Relaxed structures from a DFT study of the gas-phase ligand exchange NbF5 + AlI3 → NbF4I + AlFI2

They can include metastable forms and fragments. Learned potentials proposed many of the starting structures.

A free molecule (4 F, 1 I and 1 Nb atoms, singlet), relaxed in ωB97X-D3(BJ):
6
pbc="F F F"
Nb -0.02 -0.023 0.094
F 0.341 1.329 1.289
F -0.683 -1.724 0.32
F -1.789 0.561 0.124
F 1.647 -0.723 0.541
I 0.504 0.579 -2.367

The products' complex (1 Al, 5 F, 3 I and 1 Nb atoms, singlet), relaxed in ωB97X-D3(BJ):
10
pbc="F F F"
Nb 0.428 0.473 -1.141
F -0.158 2.03 -0.338
F 0.879 -0.058 0.851
F -0.482 0.746 -2.693
F 0.675 -1.338 -1.42
F -1.312 -0.282 -0.126
Al -0.69 -0.654 1.502
I -0.598 -3.051 1.899
I 2.821 1.246 -1.7
I -1.563 0.888 3.167

An intermediate (1 Al, 5 F, 3 I and 1 Nb atoms, singlet), relaxed in ωB97X-D3(BJ):
10
pbc="F F F"
Nb -0.397 0.778 -1.145
F -0.713 2.036 0.174
F -0.86 -0.563 0.413
F 0.335 1.932 -2.35
F 0.132 -0.776 -2
F -2.134 0.686 -1.706
Al 0.467 -1.042 1.511
I 0.045 -0.139 3.733
I 2.126 0.479 0.21
I 0.999 -3.392 1.16
